Relaxed structures: Fm-3m Na2O(111) on Fm-3m Li2S(111)

1 cell of Na2O(111) on 1 of Li2S(111), with [1-10] along [10-1]; the film is strained by +3.6% and +3.6% in the plane and −2.3% along its normal. The learned potential PET-MAD placed the film on the substrate, for up to three pairs of terminations. DFT then relaxed up to 6 Å on each side of the interface, with the rest of the substrate held and the rest of the film rigid, and the same atoms of each slab alone.

The interface (12 Li, 12 Na, 6 O and 6 S atoms), relaxed in r2SCAN+rVV10:
36
Lattice="4.0021 0 0 -2.001 3.4659 0 0 0 50.4" pbc="T T F"
Li 0.004 0.002 7.237
S 2.005 1.157 7.897
Li 0.004 2.313 8.742
Li 2.002 1.155 10.354
S 0.001 2.311 11.181
Li 0 0 11.981
Li 0 2.311 13.615
S 0 0 14.432
Li 2.001 1.155 15.249
Li 0 0 16.883
S 2.001 1.155 17.7
Li 0 2.311 18.517
Li 2.001 1.155 20.151
S -0.001 2.311 20.958
Li 4.001 0 21.79
Li -0.002 2.311 23.362
S 4 0 24.26
Li 1.998 1.156 25.168
Na -0.004 2.311 26.353
O 1.998 1.156 27.063
Na 4 0 27.751
Na 2.001 1.157 29.36
O 3.999 0 30.102
Na -0.005 2.31 30.852
Na 1.996 3.464 32.426
O -0.005 2.308 33.182
Na 1.996 1.153 33.94
Na -0.005 2.308 35.506
O 1.996 1.153 36.263
Na 1.996 3.464 37.021
Na 1.996 1.153 38.587
O 2.002 3.463 39.344
Na -0.009 2.305 40.091
Na 2.001 3.464 41.662
O -0.005 2.308 42.434
Na 1.997 1.148 43.203

The strained slab of Fm-3m Na2O(111) alone (12 Na and 6 O atoms), relaxed in r2SCAN+rVV10:
18
Lattice="4.0021 0 0 -2.001 3.4659 0 0 0 30.24" pbc="T T F"
Na -0.006 2.308 6.631
O 1.995 1.152 7.4
Na 1.995 3.463 8.162
Na 1.995 1.152 9.736
O 1.994 3.463 10.498
Na -0.008 2.307 11.251
Na 1.994 3.462 12.827
O -0.007 2.307 13.583
Na 1.994 1.151 14.341
Na -0.007 2.306 15.907
O 1.994 1.151 16.664
Na 1.994 3.462 17.422
Na 1.994 1.151 18.988
O 2 3.461 19.745
Na -0.011 2.303 20.492
Na 1.999 3.462 22.063
O -0.007 2.307 22.835
Na 1.995 1.146 23.605
